Relaxed point defects in Nd2PdTe3 (Pnma)

Each is one defect in a periodic cell, named by the atoms that it adds and removes. Nearby atoms may have rearranged, and its site needn't be the most stable one. Unless it was free, the lattice is the bulk crystal's, which may come from another functional.

One Nd vacancy (Nd23Pd12Te36, charge -3), loosely relaxed in r2SCAN+rVV10:
71
Lattice="0 0 12.142 12.5463 0 0 0 13.2704 0" pbc="T T T"
Nd 8.82 1.11 0.169
Nd 8.823 5.516 0.163
Nd 8.822 9.974 0.165
Te 11.1 3.309 0.754
Te 11.095 7.741 0.773
Te 11.104 12.179 0.754
Te 6.797 7.748 1.449
Te 6.787 3.321 1.471
Te 6.79 12.177 1.469
Te 3.775 1.11 2.136
Te 3.826 5.552 2.132
Te 3.825 9.942 2.124
Nd 0.43 5.522 2.319
Nd 0.429 9.987 2.319
Nd 0.443 1.117 2.389
Pd 2.647 3.366 2.913
Pd 2.648 12.123 2.925
Pd 2.647 7.747 2.972
Pd 8.933 7.737 3.049
Pd 8.913 3.316 3.06
Pd 8.914 12.165 3.062
Nd 6.584 1.104 3.818
Nd 6.682 5.53 3.807
Nd 6.681 9.953 3.809
Te 10.043 1.107 3.878
Te 10.063 5.525 3.861
Te 10.061 9.956 3.856
Te 0.571 3.341 4.606
Te 0.578 7.746 4.637
Te 0.573 12.155 4.617
Te 4.825 3.353 5.243
Te 4.823 12.125 5.241
Te 4.802 7.742 5.295
Nd 2.554 5.459 5.988
Nd 2.551 10.032 5.99
Nd 10.038 3.303 6.213
Nd 10.018 7.74 6.187
Nd 10.042 12.178 6.208
Te 7.698 1.107 6.825
Te 7.741 5.542 6.853
Te 7.747 9.947 6.855
Te 12.028 1.111 7.523
Te 12.015 5.549 7.531
Te 12.012 9.95 7.532
Te 2.507 3.254 8.254
Nd 5.787 3.304 8.304
Te 2.491 7.74 8.322
Nd 5.845 7.746 8.343
Te 2.521 12.235 8.265
Nd 5.791 12.184 8.304
Pd 9.913 1.092 9.118
Pd 3.572 5.5 9.148
Pd 9.904 5.514 9.143
Pd 3.578 9.974 9.141
Pd 9.908 9.94 9.152
Pd 3.599 1.117 9.35
Nd 12.143 3.301 9.826
Nd 12.147 12.18 9.829
Te 8.742 3.301 9.946
Nd 12.113 7.74 9.868
Te 8.742 12.159 9.946
Te 8.75 7.73 9.962
Te 5.786 5.524 10.639
Te 5.788 9.953 10.639
Te 5.85 1.098 10.663
Te 1.377 1.109 11.423
Te 1.416 5.534 11.382
Te 1.414 9.95 11.389
Nd 3.717 3.295 11.903
Nd 3.722 7.737 11.926
Nd 3.716 12.182 11.905

One Te vacancy (Nd24Pd12Te35, charge +2), relaxed in r2SCAN+rVV10:
71
Lattice="0 0 12.142 12.5463 0 0 0 13.2704 0" pbc="T T T"
Nd 8.831 1.105 0.142
Nd 8.858 5.529 0.198
Nd 8.858 9.956 0.199
Te 11.2 3.264 0.714
Te 11.206 12.222 0.709
Te 11.15 7.742 0.777
Te 6.775 3.276 1.482
Te 6.812 7.744 1.473
Te 6.773 12.21 1.485
Te 3.179 1.113 1.633
Te 3.83 5.517 2.184
Te 3.829 9.976 2.191
Nd 0.481 5.521 2.289
Nd 0.48 9.961 2.287
Nd 0.198 1.108 2.483
Pd 2.639 3.319 3.008
Pd 8.924 3.345 3.03
Pd 2.714 7.747 3.024
Pd 8.974 7.747 3.014
Pd 2.628 12.181 2.996
Pd 8.925 12.156 3.028
Nd 6.639 1.103 3.81
Nd 6.697 5.529 3.787
Te 10.1 5.523 3.822
Nd 6.698 9.944 3.789
Te 10.095 9.97 3.819
Te 9.925 1.114 3.943
Te 0.585 7.735 4.617
Te 0.569 3.328 4.69
Te 0.566 12.147 4.688
Te 4.745 3.275 5.265
Te 4.808 7.739 5.285
Te 4.745 12.203 5.267
Nd 2.493 1.105 6.035
Nd 2.548 5.537 6.001
Nd 2.545 9.944 5.996
Nd 10.021 7.742 6.145
Nd 10.003 3.337 6.225
Nd 10.003 12.151 6.225
Te 7.74 5.538 6.827
Te 7.742 9.949 6.831
Te 7.704 1.11 6.858
Te 12.017 5.578 7.504
Te 12.016 9.919 7.5
Te 12.039 1.109 7.612
Nd 5.876 3.346 8.325
Te 2.522 7.744 8.319
Nd 5.895 7.739 8.319
Nd 5.875 12.142 8.324
Te 2.484 3.29 8.447
Te 2.476 12.201 8.457
Pd 3.675 1.109 9.118
Pd 9.859 1.096 9.104
Pd 9.905 5.495 9.113
Pd 9.9 9.959 9.104
Pd 3.623 5.524 9.171
Pd 3.629 9.966 9.154
Nd 12.044 3.422 9.807
Nd 12.044 12.054 9.806
Nd 12.14 7.74 9.866
Te 8.73 3.314 9.952
Te 8.797 7.731 9.97
Te 8.733 12.148 9.953
Te 5.853 5.58 10.645
Te 5.847 9.889 10.641
Te 5.791 1.104 10.659
Te 1.463 5.533 11.367
Te 1.462 9.956 11.367
Nd 3.846 3.465 11.875
Nd 3.856 12.011 11.872
Nd 3.77 7.74 11.997

One interstitial Nd atom (Nd25Pd12Te36, charge +3), relaxed in r2SCAN+rVV10:
73
Lattice="0 0 12.142 12.5463 0 0 0 13.2704 0" pbc="T T T"
Nd 8.83 9.95 0.149
Nd 8.824 1.07 0.219
Nd 8.808 5.55 0.221
Pd 1.203 3.308 0.499
Te 11.082 7.79 0.811
Te 11.087 12.101 0.807
Te 11.053 3.309 0.889
Te 6.844 7.792 1.521
Te 6.855 12.129 1.514
Te 6.673 3.331 1.584
Te 3.895 0.791 1.894
Te 3.855 5.841 1.964
Te 3.84 9.972 2.184
Nd 0.331 0.896 2.303
Nd 0.318 5.729 2.304
Nd 0.453 9.95 2.384
Pd 8.955 3.287 2.983
Pd 9.03 7.717 3.029
Pd 9.03 12.141 3.037
Nd 3.34 3.297 3.133
Pd 2.663 7.83 3.187
Pd 2.675 12.147 3.18
Nd 6.772 1.04 3.836
Nd 6.761 5.586 3.841
Nd 6.739 9.949 3.827
Te 10.092 1.101 3.917
Te 10.081 5.488 3.909
Te 10.118 9.931 3.938
Te 0.69 3.304 4.582
Te 0.551 7.727 4.748
Te 0.562 12.14 4.739
Te 4.807 7.723 5.295
Te 4.804 12.183 5.293
Te 4.968 3.306 5.557
Nd 2.554 9.945 6
Nd 2.514 1.001 6.189
Nd 10.089 3.304 6.241
Nd 2.529 5.617 6.168
Nd 10.057 7.731 6.266
Nd 10.058 12.142 6.266
Te 7.804 1.113 6.879
Te 7.804 5.507 6.88
Te 7.776 9.944 6.865
Te 12.061 1.113 7.573
Te 12.049 5.494 7.583
Te 12.081 9.942 7.589
Nd 5.957 7.724 8.31
Nd 5.959 12.164 8.304
Te 2.553 3.306 8.423
Te 2.538 7.758 8.442
Te 2.544 12.115 8.447
Nd 6.047 3.31 8.478
Pd 3.807 9.936 9.026
Pd 9.888 9.931 9.085
Pd 3.686 1.086 9.201
Pd 9.95 1.105 9.176
Pd 3.693 5.523 9.186
Pd 9.938 5.495 9.192
Nd 12.142 3.293 9.939
Nd 12.102 7.74 9.903
Nd 12.105 12.124 9.901
Te 8.824 3.297 10.05
Te 8.802 7.72 9.96
Te 8.807 12.153 9.952
Te 5.897 9.935 10.645
Te 5.894 0.992 10.669
Te 5.891 5.612 10.675
Te 1.489 0.992 11.373
Te 1.493 5.621 11.376
Te 1.363 9.937 11.472
Nd 3.893 3.304 11.586
Nd 3.762 7.879 11.816
Nd 3.757 11.986 11.788

One interstitial Nd atom (Nd25Pd12Te36, charge +1), loosely relaxed in r2SCAN+rVV10:
73
Lattice="0 0 12.142 12.5463 0 0 0 13.2704 0" pbc="T T T"
Nd 8.889 9.936 0.142
Nd 8.83 1.063 0.204
Nd 8.812 5.543 0.211
Pd 1.247 3.306 0.71
Te 11.1 7.761 0.825
Te 11.108 12.116 0.809
Te 11.012 3.31 0.853
Te 6.873 7.811 1.499
Te 6.917 12.088 1.497
Te 6.708 3.327 1.574
Te 4.019 0.772 1.875
Te 3.921 5.856 2.013
Te 3.825 10.013 2.192
Nd 0.353 0.994 2.288
Nd 0.377 5.625 2.284
Nd 0.439 9.945 2.384
Nd 3.286 3.253 3.046
Pd 8.951 3.299 3.021
Pd 9.009 7.722 3.076
Pd 2.647 7.87 3.147
Pd 9.031 12.134 3.093
Pd 2.645 12.213 3.145
Nd 6.778 1.036 3.811
Nd 6.76 5.577 3.825
Nd 6.743 9.948 3.829
Te 10.098 1.102 3.918
Te 10.096 5.501 3.92
Te 10.131 9.926 3.967
Te 0.694 3.31 4.671
Te 0.569 7.71 4.741
Te 0.555 12.147 4.731
Te 4.834 7.72 5.303
Te 4.817 12.191 5.286
Te 4.932 3.303 5.537
Nd 2.563 9.944 5.947
Nd 2.507 1.001 6.178
Nd 10.09 3.309 6.248
Nd 2.547 5.617 6.16
Nd 10.058 7.72 6.272
Nd 10.051 12.156 6.273
Te 7.792 1.125 6.866
Te 7.794 5.497 6.874
Te 7.775 9.947 6.866
Te 12.057 1.116 7.601
Te 12.059 5.499 7.606
Te 12.087 9.942 7.576
Nd 5.959 7.711 8.319
Nd 5.96 12.175 8.3
Te 2.554 3.312 8.443
Te 2.533 7.786 8.394
Te 2.539 12.098 8.402
Nd 5.977 3.308 8.481
Pd 3.844 9.94 8.992
Pd 9.895 9.919 9.074
Pd 3.671 1.061 9.178
Pd 9.939 1.103 9.189
Pd 9.936 5.476 9.19
Pd 3.679 5.568 9.165
Te 8.804 7.708 9.945
Nd 12.116 7.741 9.904
Te 8.808 12.14 9.939
Nd 12.114 12.115 9.897
Te 8.791 3.293 10.033
Nd 12.142 3.295 9.973
Te 5.877 0.986 10.665
Te 5.863 5.608 10.69
Te 5.884 9.932 10.662
Te 1.442 0.978 11.358
Te 1.465 5.633 11.352
Te 1.343 9.934 11.48
Nd 3.776 3.304 11.614
Nd 3.738 7.869 11.847
Nd 3.711 11.999 11.771

One interstitial Nd atom (Nd25Pd12Te36, charge +2, atomic moments summing to 0.6 μB), loosely relaxed in r2SCAN+rVV10:
73
Lattice="0 0 12.142 12.5463 0 0 0 13.2704 0" pbc="T T T"
Nd 8.868 9.94 0.146
Nd 8.832 1.066 0.203
Nd 8.815 5.548 0.211
Pd 1.222 3.302 0.606
Te 11.096 7.773 0.82
Te 11.102 12.103 0.808
Te 11.031 3.31 0.863
Te 6.855 7.803 1.502
Te 6.896 12.101 1.501
Te 6.714 3.333 1.567
Te 4.001 0.795 1.868
Te 3.896 5.835 2.007
Te 3.82 10.006 2.206
Nd 0.324 0.946 2.297
Nd 0.333 5.671 2.297
Nd 0.447 9.946 2.382
Pd 8.956 3.297 3.015
Nd 3.264 3.251 3.081
Pd 9.005 7.728 3.059
Pd 9.029 12.135 3.075
Pd 2.656 12.232 3.142
Pd 2.653 7.846 3.161
Nd 6.77 1.043 3.817
Nd 6.751 5.574 3.831
Nd 6.738 9.948 3.831
Te 10.087 1.101 3.927
Te 10.08 5.505 3.919
Te 10.126 9.927 3.957
Te 0.665 3.312 4.658
Te 0.56 7.718 4.744
Te 0.567 12.133 4.732
Te 4.819 7.722 5.303
Te 4.81 12.187 5.291
Te 4.931 3.3 5.531
Nd 2.561 9.943 5.977
Nd 2.506 0.997 6.182
Nd 10.087 3.31 6.25
Nd 2.538 5.619 6.161
Nd 10.059 7.726 6.272
Nd 10.058 12.148 6.272
Te 7.799 1.116 6.868
Te 7.8 5.508 6.872
Te 7.778 9.945 6.864
Te 12.06 1.113 7.595
Te 12.059 5.498 7.6
Te 12.09 9.94 7.584
Nd 5.959 7.719 8.313
Nd 5.961 12.167 8.297
Te 2.549 3.309 8.437
Te 2.539 7.767 8.415
Te 2.543 12.112 8.422
Nd 6.01 3.311 8.453
Pd 3.818 9.938 9.014
Pd 9.9 9.922 9.082
Pd 3.681 1.077 9.191
Pd 9.943 1.103 9.183
Pd 3.694 5.539 9.171
Pd 9.941 5.486 9.192
Te 8.805 7.713 9.949
Nd 12.114 7.737 9.907
Te 8.808 12.143 9.94
Nd 12.113 12.119 9.901
Te 8.806 3.296 10.031
Nd 12.142 3.294 9.959
Te 5.895 9.934 10.649
Te 5.896 0.993 10.654
Te 5.882 5.61 10.677
Te 1.47 0.994 11.371
Te 1.483 5.615 11.376
Te 1.352 9.929 11.476
Nd 3.844 3.303 11.602
Nd 3.755 7.874 11.85
Nd 3.735 11.991 11.781

One interstitial Pd atom (Nd24Pd13Te36, charge +2), loosely relaxed in r2SCAN+rVV10:
73
Lattice="0 0 12.142 12.5463 0 0 0 13.2704 0" pbc="T T T"
Nd 8.861 5.532 0.101
Nd 8.863 9.931 0.092
Te 11.102 3.316 0.722
Te 11.101 12.163 0.721
Te 11.109 7.739 0.756
Te 6.837 7.745 1.449
Te 6.835 12.106 1.448
Te 6.825 3.368 1.462
Nd 0.402 1.109 2.229
Te 3.706 1.092 2.193
Pd 8.019 1.097 2.236
Nd 0.442 5.523 2.248
Te 3.832 5.534 2.193
Te 3.833 9.949 2.187
Nd 0.438 9.961 2.248
Pd 2.685 7.746 3.035
Pd 8.947 7.731 3.049
Pd 2.636 12.114 3.049
Pd 2.672 3.352 3.06
Pd 8.906 12.093 3.243
Pd 8.891 3.362 3.25
Nd 6.668 5.596 3.822
Nd 6.679 9.914 3.829
Te 10.16 1.097 3.925
Te 10.109 5.535 3.875
Te 10.116 9.922 3.878
Nd 6.208 1.116 4.146
Te 0.503 3.301 4.585
Te 0.516 7.735 4.57
Te 0.495 12.164 4.6
Te 4.768 7.75 5.307
Te 4.707 3.464 5.363
Te 4.71 12.026 5.363
Nd 2.469 1.108 5.968
Nd 2.462 5.571 5.979
Nd 2.463 9.919 5.978
Nd 10.012 3.359 6.3
Nd 10.031 7.747 6.253
Nd 10.019 12.143 6.299
Te 7.703 5.57 6.831
Te 7.708 9.923 6.834
Te 7.709 1.115 6.893
Te 12.08 1.119 7.528
Te 12.072 5.544 7.523
Te 12.072 9.957 7.523
Te 2.497 3.315 8.304
Te 2.496 7.741 8.322
Nd 5.843 7.745 8.348
Te 2.501 12.171 8.309
Nd 5.851 3.336 8.358
Nd 5.855 12.161 8.358
Pd 9.858 1.097 8.959
Pd 9.919 5.591 9.038
Pd 9.917 9.857 9.033
Pd 3.677 1.11 9.094
Pd 3.625 5.525 9.135
Pd 3.626 9.958 9.132
Nd 12.169 3.329 9.847
Te 8.795 3.379 9.782
Te 8.803 12.085 9.776
Nd 12.171 12.151 9.845
Te 8.732 7.729 9.925
Nd 12.15 7.739 9.867
Te 5.785 1.108 10.716
Te 5.786 5.523 10.685
Te 5.788 9.96 10.682
Te 1.459 1.107 11.35
Te 1.474 5.53 11.365
Te 1.468 9.951 11.364
Nd 8.985 1.095 11.863
Nd 3.748 3.322 11.981
Nd 3.746 7.742 11.968
Nd 3.743 12.156 11.967

One interstitial Pd atom (Nd24Pd13Te36, charge +1, atomic moments summing to 0.8 μB), loosely relaxed in r2SCAN+rVV10:
73
Lattice="0 0 12.142 12.5463 0 0 0 13.2704 0" pbc="T T T"
Nd 8.854 5.535 0.123
Nd 8.856 9.94 0.116
Te 11.097 3.312 0.729
Te 11.103 12.17 0.726
Te 11.114 7.739 0.754
Te 6.827 7.744 1.443
Te 6.83 12.105 1.447
Te 6.823 3.376 1.452
Te 3.704 1.102 2.179
Te 3.827 5.537 2.17
Te 3.826 9.948 2.167
Nd 0.403 1.113 2.253
Pd 8.054 1.107 2.258
Nd 0.445 5.524 2.256
Nd 0.441 9.967 2.256
Pd 2.668 3.358 3.047
Pd 2.678 7.745 3.02
Pd 8.943 7.738 3.037
Pd 2.648 12.12 3.034
Pd 8.883 3.393 3.278
Pd 8.884 12.09 3.285
Nd 6.686 5.574 3.794
Nd 6.691 9.913 3.794
Te 10.11 5.555 3.884
Te 10.109 9.923 3.882
Te 10.171 1.109 3.968
Nd 6.218 1.099 4.123
Te 0.517 3.315 4.596
Te 0.52 7.74 4.572
Te 0.513 12.162 4.603
Te 4.775 7.741 5.297
Te 4.717 3.455 5.358
Te 4.714 12.02 5.359
Nd 2.473 1.107 5.962
Nd 2.47 5.569 5.971
Nd 2.471 9.912 5.971
Nd 10.024 7.746 6.243
Nd 10.007 3.355 6.284
Nd 10.008 12.138 6.282
Te 7.705 5.568 6.821
Te 7.707 9.922 6.82
Te 7.702 1.113 6.889
Te 12.077 1.114 7.531
Te 12.067 5.541 7.523
Te 12.066 9.957 7.52
Te 2.492 3.315 8.302
Te 2.499 7.74 8.321
Nd 5.844 7.744 8.344
Te 2.496 12.168 8.303
Nd 5.848 3.336 8.359
Nd 5.852 12.155 8.358
Pd 9.855 1.098 8.964
Pd 3.663 1.109 9.09
Pd 3.619 5.522 9.137
Pd 9.925 5.59 9.052
Pd 9.926 9.855 9.052
Pd 3.619 9.958 9.135
Nd 12.163 3.322 9.85
Te 8.794 3.378 9.792
Te 8.805 12.084 9.783
Nd 12.167 12.151 9.848
Te 8.733 7.727 9.938
Nd 12.15 7.736 9.865
Te 5.782 1.102 10.699
Te 5.785 5.521 10.679
Te 5.786 9.954 10.676
Te 1.462 1.107 11.368
Te 1.471 5.527 11.372
Te 1.469 9.952 11.371
Nd 8.967 1.095 11.877
Nd 3.753 3.316 11.977
Nd 3.744 7.739 11.963
Nd 3.751 12.157 11.971

One interstitial Te atom (Nd24Pd12Te37, charge +2), loosely relaxed in r2SCAN+rVV10:
73
Lattice="0 0 12.142 12.5463 0 0 0 13.2704 0" pbc="T T T"
Nd 8.769 1.105 0.124
Nd 8.765 5.531 0.137
Nd 8.758 9.953 0.148
Te 11.035 12.136 0.749
Te 10.993 3.323 0.757
Te 11.03 7.772 0.757
Te 1.967 3.317 1.35
Te 6.745 3.324 1.44
Te 6.733 7.728 1.496
Te 6.732 12.178 1.487
Te 3.888 1.053 2.236
Te 3.864 5.595 2.245
Te 3.732 9.957 2.223
Nd 0.238 0.985 2.344
Nd 0.234 5.65 2.332
Nd 0.366 9.954 2.265
Pd 8.919 3.309 2.981
Pd 8.931 7.723 3
Pd 8.929 12.182 2.98
Pd 2.629 7.712 3.057
Pd 2.659 12.218 3.066
Pd 3.01 3.301 3.641
Nd 6.728 1.139 3.82
Nd 6.722 5.492 3.816
Nd 6.667 9.948 3.786
Te 10.022 9.959 3.837
Te 10.017 1.115 3.907
Te 10.01 5.512 3.901
Te 0.457 3.322 4.644
Te 0.511 7.781 4.647
Te 0.512 12.093 4.634
Te 4.804 7.727 5.272
Te 4.806 12.172 5.263
Te 4.974 3.317 5.437
Nd 2.503 1.075 5.93
Nd 2.518 5.569 5.933
Nd 2.55 9.955 5.968
Nd 10.014 7.748 6.209
Nd 10.016 12.159 6.215
Nd 10 3.32 6.284
Te 7.733 9.955 6.814
Te 7.74 1.062 6.857
Te 7.741 5.579 6.855
Te 12.033 1.105 7.544
Te 12.028 5.532 7.541
Te 12.019 9.952 7.504
Te 2.468 3.318 8.278
Nd 5.988 3.324 8.34
Te 2.476 7.741 8.302
Nd 5.863 7.81 8.302
Nd 5.87 12.104 8.297
Te 2.493 12.168 8.301
Pd 3.72 1.124 8.964
Pd 3.71 5.517 8.97
Pd 9.871 1.08 9.085
Pd 9.874 5.54 9.093
Pd 9.868 9.934 9.071
Pd 3.579 9.95 9.143
Nd 12.064 7.76 9.839
Nd 12.078 12.12 9.832
Te 8.779 3.31 9.915
Nd 12.09 3.311 9.873
Te 8.73 7.746 9.931
Te 8.743 12.137 9.921
Te 5.805 0.966 10.615
Te 5.802 5.658 10.617
Te 5.744 9.955 10.684
Te 1.374 1 11.318
Nd 3.844 3.303 11.261
Te 1.393 5.641 11.314
Te 1.398 9.948 11.366
Nd 3.688 7.773 11.955
Nd 3.68 12.131 11.96

One interstitial Te atom (Nd24Pd12Te37, charge -2), loosely relaxed in r2SCAN+rVV10:
73
Lattice="0 0 12.142 12.5463 0 0 0 13.2704 0" pbc="T T T"
Nd 8.744 1.074 0.06
Nd 8.745 5.562 0.076
Nd 8.778 9.953 0.096
Te 11.023 7.796 0.726
Te 11.029 12.113 0.729
Te 1.377 3.318 0.819
Te 10.729 3.314 0.868
Te 6.868 3.313 1.508
Te 6.813 7.77 1.466
Te 6.815 12.139 1.468
Te 3.903 1.097 2.246
Te 3.9 5.552 2.229
Nd 0.283 1.005 2.279
Nd 0.296 5.64 2.258
Nd 0.396 9.956 2.286
Te 3.753 9.965 2.26
Pd 2.618 7.724 3.017
Pd 8.945 7.739 3.046
Pd 2.608 12.21 3.021
Pd 8.938 12.164 3.064
Pd 8.88 3.319 3.242
Pd 2.806 3.338 3.35
Nd 6.73 1.073 3.827
Nd 6.725 5.547 3.817
Nd 6.706 9.948 3.776
Te 10.057 1.093 3.943
Te 10.065 5.542 3.939
Te 10.071 9.951 3.892
Te 0.462 3.301 4.63
Te 0.514 7.738 4.628
Te 0.508 12.141 4.626
Te 4.886 3.311 5.323
Te 4.84 7.723 5.267
Te 4.848 12.156 5.272
Nd 2.58 9.941 5.834
Nd 2.532 1.127 5.888
Nd 2.526 5.485 5.894
Nd 10.004 7.727 6.24
Nd 10.009 3.318 6.346
Nd 10.005 12.182 6.252
Te 7.703 9.944 6.814
Te 7.701 1.077 6.871
Te 7.697 5.561 6.863
Te 12.032 9.964 7.446
Te 12.04 1.141 7.587
Te 12.039 5.511 7.59
Te 2.472 7.768 8.175
Te 2.473 12.127 8.16
Te 2.518 3.321 8.311
Nd 5.858 3.317 8.331
Nd 5.819 7.76 8.316
Nd 5.822 12.133 8.31
Pd 9.848 9.948 8.979
Pd 3.616 1.056 9.067
Pd 3.6 5.576 9.115
Pd 3.596 9.952 9.072
Pd 9.926 1.048 9.177
Pd 9.933 5.569 9.192
Nd 12.083 7.85 9.779
Nd 12.093 12.066 9.791
Te 8.804 3.31 9.861
Te 8.716 7.766 9.884
Te 8.715 12.125 9.88
Nd 12.292 3.316 10.118
Te 5.786 1.024 10.616
Te 5.791 5.592 10.621
Te 5.728 9.951 10.667
Te 1.489 0.699 11.167
Te 1.446 5.955 11.194
Te 1.47 9.958 11.394
Nd 4.125 3.304 12.021
Nd 3.748 7.776 12.043
Nd 3.748 12.132 12.058

One interstitial Te atom (Nd24Pd12Te37, charge +1, atomic moments summing to 0.7 μB), loosely relaxed in r2SCAN+rVV10:
73
Lattice="0 0 12.142 12.5463 0 0 0 13.2704 0" pbc="T T T"
Nd 8.767 1.098 0.116
Nd 8.763 5.535 0.125
Nd 8.757 9.954 0.115
Te 11.026 7.799 0.738
Te 11.026 12.107 0.733
Te 10.97 3.323 0.76
Te 1.794 3.325 1.396
Te 6.762 3.32 1.441
Te 6.769 7.749 1.477
Te 6.771 12.153 1.478
Te 3.914 1.082 2.214
Te 3.902 5.567 2.222
Te 3.728 9.955 2.246
Nd 0.229 0.936 2.332
Nd 0.215 5.71 2.331
Nd 0.386 9.957 2.272
Pd 8.92 3.315 3.006
Pd 8.94 7.737 3.016
Pd 2.652 12.236 3.049
Pd 8.948 12.173 3.008
Pd 2.636 7.687 3.053
Pd 3.042 3.309 3.62
Nd 6.732 1.115 3.803
Nd 6.728 5.51 3.801
Nd 6.685 9.948 3.782
Te 10.022 1.117 3.916
Te 10.015 5.519 3.911
Te 10.053 9.955 3.862
Te 0.47 3.32 4.64
Te 0.522 7.798 4.66
Te 0.527 12.091 4.651
Te 4.822 7.726 5.279
Te 4.823 12.17 5.271
Te 4.968 3.316 5.423
Nd 2.517 1.083 5.92
Nd 2.526 5.557 5.927
Nd 2.58 9.953 5.934
Nd 10 7.744 6.219
Nd 10.003 12.158 6.22
Nd 10 3.318 6.281
Te 7.718 9.952 6.822
Te 7.725 1.08 6.858
Te 7.721 5.558 6.859
Te 12.028 1.102 7.54
Te 12.025 5.534 7.537
Te 12.024 9.953 7.497
Te 2.481 3.315 8.295
Te 2.481 7.754 8.257
Nd 5.854 7.797 8.316
Nd 5.861 12.112 8.309
Te 2.49 12.152 8.257
Nd 5.938 3.321 8.365
Pd 3.691 1.102 8.993
Pd 3.677 5.534 9
Pd 9.873 1.087 9.089
Pd 9.875 5.534 9.094
Pd 9.859 9.938 9.051
Pd 3.589 9.951 9.132
Nd 12.079 7.774 9.824
Nd 12.087 12.113 9.821
Te 8.757 3.311 9.899
Nd 12.092 3.31 9.87
Te 8.726 7.744 9.913
Te 8.736 12.143 9.904
Te 5.796 0.978 10.621
Te 5.793 5.64 10.621
Te 5.735 9.953 10.69
Te 1.385 0.971 11.294
Te 1.398 5.666 11.289
Nd 3.82 3.303 11.361
Te 1.424 9.951 11.366
Nd 3.7 7.759 11.994
Nd 3.693 12.144 11.996

Nd in place of one Pd atom (Nd25Pd11Te36, charge +3), loosely relaxed in r2SCAN+rVV10:
72
Lattice="0 0 12.142 12.5463 0 0 0 13.2704 0" pbc="T T T"
Nd 8.759 1.104 0.107
Nd 3.775 3.424 0.067
Nd 3.777 12.059 0.054
Nd 8.811 5.532 0.184
Nd 8.806 9.946 0.178
Te 11.034 3.278 0.812
Te 11.096 7.734 0.758
Te 11.032 12.188 0.808
Te 6.797 3.279 1.473
Te 6.786 7.737 1.499
Te 6.792 12.192 1.475
Nd 0.352 5.507 2.226
Nd 0.351 9.967 2.225
Te 3.759 1.12 2.326
Te 3.772 5.587 2.318
Te 3.77 9.926 2.323
Nd 0.222 1.096 2.476
Pd 2.488 7.763 2.905
Pd 8.994 7.748 2.996
Pd 2.582 12.168 3.022
Pd 8.952 12.182 3.033
Pd 8.941 3.305 3.053
Pd 2.608 3.362 3.058
Nd 6.736 1.095 3.84
Nd 6.764 5.521 3.793
Nd 6.766 9.947 3.793
Te 10.066 5.518 3.871
Te 10.067 9.967 3.877
Te 10.002 1.105 4.009
Te 0.481 3.359 4.639
Te 0.451 7.719 4.576
Te 0.484 12.08 4.641
Te 4.926 3.349 5.278
Te 4.996 7.734 5.348
Te 4.93 12.114 5.279
Nd 2.63 1.096 5.479
Nd 2.627 5.666 5.665
Nd 2.623 9.796 5.674
Nd 10.049 7.739 6.203
Nd 10.033 3.333 6.295
Nd 10.035 12.145 6.294
Te 7.715 1.11 6.925
Te 7.781 5.58 6.864
Te 7.781 9.903 6.863
Te 12.028 5.54 7.559
Te 12.027 9.934 7.561
Te 12.215 1.101 7.67
Te 2.553 3.604 7.932
Te 2.55 11.876 7.928
Te 2.473 7.743 8.19
Nd 5.957 3.47 8.302
Nd 5.963 12.018 8.296
Nd 5.879 7.739 8.414
Pd 9.899 1.108 8.983
Pd 9.873 5.533 9.106
Pd 9.865 9.936 9.102
Nd 2.773 1.102 9.249
Pd 3.636 5.611 9.207
Pd 3.649 9.879 9.196
Te 8.758 3.297 9.936
Nd 12.054 3.377 9.91
Nd 12.132 7.729 9.86
Nd 12.064 12.079 9.906
Te 8.766 12.178 9.931
Te 8.745 7.733 9.993
Te 5.53 1.108 10.543
Te 5.766 5.51 10.742
Te 5.771 9.969 10.744
Te 1.501 5.504 11.344
Te 1.506 9.97 11.341
Te 1.276 1.102 11.726
Nd 3.762 7.742 12.001

Nd in place of one Te atom (Nd25Pd12Te35, charge +1), loosely relaxed in r2SCAN+rVV10:
72
Lattice="0 0 12.142 12.5463 0 0 0 13.2704 0" pbc="T T T"
Nd 8.811 5.57 0.198
Nd 8.809 9.918 0.194
Nd 9.32 1.106 0.633
Te 11.211 3.49 0.79
Te 11.087 7.739 0.751
Te 11.207 12 0.781
Te 6.77 3.258 1.362
Te 6.747 7.75 1.436
Te 6.751 12.261 1.371
Te 3.818 1.119 2.017
Te 3.773 5.517 2.127
Te 3.766 9.97 2.136
Nd 0.449 1.118 2.289
Nd 0.465 5.59 2.314
Nd 0.46 9.899 2.313
Pd 2.621 12.221 2.919
Pd 2.631 3.28 2.966
Pd 8.853 3.334 3.031
Pd 8.865 7.715 3.035
Pd 8.858 12.106 3.015
Pd 2.722 7.737 3.096
Nd 6.634 5.516 3.747
Nd 6.63 9.962 3.742
Nd 6.63 1.113 3.799
Te 10.011 1.089 3.799
Te 10.043 5.525 3.827
Te 10.037 9.922 3.825
Te 0.539 7.746 4.649
Te 0.561 12.165 4.634
Te 0.557 3.32 4.652
Te 4.727 3.305 5.193
Te 4.735 12.178 5.182
Te 4.782 7.728 5.262
Nd 2.496 1.099 5.953
Nd 2.505 5.515 5.973
Nd 2.524 9.969 5.967
Nd 9.966 3.333 6.188
Nd 10.006 7.729 6.193
Nd 9.976 12.137 6.173
Te 7.716 1.101 6.845
Te 7.717 5.563 6.806
Te 7.712 9.917 6.799
Te 11.981 5.478 7.549
Te 11.973 9.985 7.537
Te 11.87 1.095 7.578
Nd 5.807 3.397 8.175
Nd 5.823 12.088 8.162
Nd 5.79 7.732 8.333
Te 2.382 7.754 8.265
Te 2.638 3.119 8.48
Te 2.627 12.368 8.466
Pd 9.77 5.517 9.025
Pd 3.526 5.559 9.032
Pd 3.557 9.948 9.013
Pd 9.742 9.98 8.984
Pd 9.884 1.108 9.416
Pd 4.351 1.107 9.552
Nd 12.023 7.74 9.826
Nd 12.133 3.323 9.866
Te 8.685 7.744 9.939
Nd 12.127 12.135 9.862
Te 8.7 3.331 10.034
Te 8.693 12.152 10.031
Te 5.685 5.477 10.616
Te 5.692 10.001 10.617
Nd 6.71 1.112 10.983
Te 1.381 5.61 11.348
Te 1.386 9.88 11.347
Te 1.299 1.096 11.385
Nd 3.537 3.368 11.831
Nd 3.546 12.111 11.833
Nd 3.706 7.746 11.953
